Relaxed surfaces of MgCuZn (Imma)

Miller indices refer to the conventional cell with roughly a = 5.1 Å, b = 5.0 Å, c = 7.1 Å. A slab's termination, or an adsorbate's site, needn't be the most stable one. Unless it was free, the lattice is the bulk crystal's, which may come from another functional.

A (010) slab (12 Cu, 12 Mg and 12 Zn atoms), relaxed in RPBE:
36
Lattice="7.2039 0 0 0 10.2903 0 0 0 22.0682" pbc="T T F"
Cu 3.81 7.716 7.425
Cu 6.988 0.04 7.519
Mg 4.445 0.009 8.394
Zn 1.811 1.309 8.425
Zn 1.785 6.411 8.387
Mg 6.348 7.741 8.391
Zn 1.788 9.014 8.361
Mg 6.33 2.54 8.485
Zn 1.813 3.853 8.471
Mg 4.454 5.182 8.452
Cu 7.12 5.143 9.521
Cu 3.644 2.544 9.657
Cu 3.546 7.763 9.813
Cu 0.094 10.284 9.96
Mg 2.709 0.008 11.012
Mg 0.95 2.573 11.034
Zn 5.391 3.865 10.967
Zn 5.424 6.441 10.978
Mg 0.913 7.718 11.034
Zn 5.391 1.28 11.101
Mg 2.709 5.138 11.056
Zn 5.424 8.994 11.09
Cu 0.094 5.151 12.109
Cu 3.546 7.673 12.255
Cu 3.644 2.602 12.411
Cu 7.12 0.002 12.547
Zn 1.813 1.292 13.597
Mg 6.33 2.605 13.583
Zn 1.811 3.836 13.644
Mg 4.454 10.254 13.617
Mg 4.445 5.137 13.674
Zn 1.788 6.422 13.707
Mg 6.348 7.695 13.677
Zn 1.785 9.025 13.681
Cu 6.988 5.105 14.549
Cu 3.81 7.72 14.643

A (010) slab with Cl added as an adsorbate (1 Cl, 12 Cu, 12 Mg and 12 Zn atoms), relaxed in RPBE with the first 22 atoms held:
37
Lattice="7.2039 0 0 0 10.2903 0 0 0 22.0682" pbc="T T F"
Cu 3.81 7.716 6.175
Cu 6.988 0.04 6.269
Mg 4.445 0.009 7.144
Zn 1.785 6.411 7.137
Mg 6.348 7.741 7.141
Zn 1.788 9.014 7.111
Zn 1.811 1.309 7.175
Mg 6.33 2.54 7.235
Zn 1.813 3.853 7.221
Mg 4.454 5.182 7.202
Cu 7.12 5.143 8.271
Cu 3.644 2.544 8.407
Cu 3.546 7.763 8.563
Cu 0.094 10.284 8.71
Zn 5.391 3.865 9.717
Zn 5.424 6.441 9.728
Mg 2.709 0.008 9.762
Mg 0.95 2.573 9.784
Mg 2.709 5.138 9.806
Mg 0.913 7.718 9.784
Zn 5.424 8.994 9.84
Zn 5.391 1.28 9.851
Cu 0.049 5.145 10.919
Cu 3.529 7.659 11.015
Cu 3.628 2.601 11.089
Cu 7.111 0.015 11.315
Zn 1.83 1.307 12.32
Mg 6.361 2.569 12.348
Zn 1.828 3.849 12.297
Mg 4.436 5.148 12.432
Mg 6.351 7.724 12.43
Zn 1.781 9.049 12.432
Mg 4.442 10.265 12.362
Zn 1.791 6.428 12.485
Cu 7.109 5.166 13.418
Cu 3.803 7.763 13.392
Cl 5.526 3.795 14.456

A (010) slab with Cl added as an adsorbate (1 Cl, 12 Cu, 12 Mg and 12 Zn atoms), relaxed in RPBE with the first 22 atoms held:
37
Lattice="7.2039 0 0 0 10.2903 0 0 0 22.0682" pbc="T T F"
Cu 3.81 7.716 6.175
Cu 6.988 0.04 6.269
Mg 4.445 0.009 7.144
Zn 1.785 6.411 7.137
Mg 6.348 7.741 7.141
Zn 1.788 9.014 7.111
Zn 1.811 1.309 7.175
Mg 6.33 2.54 7.235
Zn 1.813 3.853 7.221
Mg 4.454 5.182 7.202
Cu 7.12 5.143 8.271
Cu 3.644 2.544 8.407
Cu 3.546 7.763 8.563
Cu 0.094 10.284 8.71
Zn 5.391 3.865 9.717
Zn 5.424 6.441 9.728
Mg 2.709 0.008 9.762
Mg 0.95 2.573 9.784
Mg 2.709 5.138 9.806
Mg 0.913 7.718 9.784
Zn 5.424 8.994 9.84
Zn 5.391 1.28 9.851
Cu 0.102 5.149 10.861
Cu 3.592 7.687 11.054
Cu 3.659 2.601 11.185
Cu 7.113 0.014 11.258
Zn 1.796 1.286 12.316
Mg 6.338 2.616 12.321
Zn 1.757 9.02 12.349
Mg 4.435 0.015 12.41
Zn 1.816 3.827 12.383
Mg 4.451 5.133 12.391
Zn 1.782 6.424 12.444
Mg 6.335 7.722 12.502
Cu 6.989 5.101 13.281
Cu 3.659 7.645 13.503
Cl 5.185 9.081 14.539

A (010) slab with OH added as an adsorbate (12 Cu, 1 H, 12 Mg, 1 O and 12 Zn atoms), relaxed in RPBE with the first 22 atoms held:
38
Lattice="7.2039 0 0 0 10.2903 0 0 0 22.0682" pbc="T T F"
Cu 3.81 7.716 6.175
Cu 6.988 0.04 6.269
Mg 4.445 0.009 7.144
Zn 1.785 6.411 7.137
Mg 6.348 7.741 7.141
Zn 1.788 9.014 7.111
Zn 1.811 1.309 7.175
Mg 6.33 2.54 7.235
Zn 1.813 3.853 7.221
Mg 4.454 5.182 7.202
Cu 7.12 5.143 8.271
Cu 3.644 2.544 8.407
Cu 3.546 7.763 8.563
Cu 0.094 10.284 8.71
Zn 5.391 3.865 9.717
Zn 5.424 6.441 9.728
Mg 2.709 0.008 9.762
Mg 0.95 2.573 9.784
Mg 2.709 5.138 9.806
Mg 0.913 7.718 9.784
Zn 5.424 8.994 9.84
Zn 5.391 1.28 9.851
Cu 0.084 5.147 10.869
Cu 3.57 2.642 11.031
Cu 3.561 7.678 11.016
Cu 7.196 10.232 11.202
Zn 1.828 1.281 12.263
Zn 1.805 3.82 12.391
Mg 4.474 5.133 12.366
Mg 6.359 7.689 12.423
Zn 1.804 6.416 12.456
Zn 1.82 9.033 12.473
Mg 4.501 0.013 12.577
Mg 6.356 2.502 12.584
Cu 7.005 5.12 13.293
Cu 3.823 7.67 13.401
O 5.34 1.322 13.811
H 4.79 1.723 14.5

A (010) slab with OH added as an adsorbate (12 Cu, 1 H, 12 Mg, 1 O and 12 Zn atoms), relaxed in RPBE with the first 22 atoms held:
38
Lattice="7.2039 0 0 0 10.2903 0 0 0 22.0682" pbc="T T F"
Cu 3.81 7.716 6.175
Cu 6.988 0.04 6.269
Mg 4.445 0.009 7.144
Zn 1.785 6.411 7.137
Mg 6.348 7.741 7.141
Zn 1.788 9.014 7.111
Zn 1.811 1.309 7.175
Mg 6.33 2.54 7.235
Zn 1.813 3.853 7.221
Mg 4.454 5.182 7.202
Cu 7.12 5.143 8.271
Cu 3.644 2.544 8.407
Cu 3.546 7.763 8.563
Cu 0.094 10.284 8.71
Zn 5.391 3.865 9.717
Zn 5.424 6.441 9.728
Mg 2.709 0.008 9.762
Mg 0.95 2.573 9.784
Mg 2.709 5.138 9.806
Mg 0.913 7.718 9.784
Zn 5.424 8.994 9.84
Zn 5.391 1.28 9.851
Cu 0.07 5.15 10.888
Cu 3.536 7.662 11.015
Cu 3.594 2.586 11.058
Cu 7.114 0.017 11.319
Zn 1.819 1.314 12.344
Zn 1.818 3.85 12.301
Mg 6.334 2.585 12.375
Mg 6.366 7.734 12.436
Zn 1.796 9.055 12.434
Mg 4.444 10.259 12.357
Mg 4.442 5.114 12.47
Zn 1.819 6.433 12.497
Cu 7.144 5.215 13.4
Cu 3.826 7.758 13.395
O 5.547 3.898 13.754
H 5.254 3.704 14.659
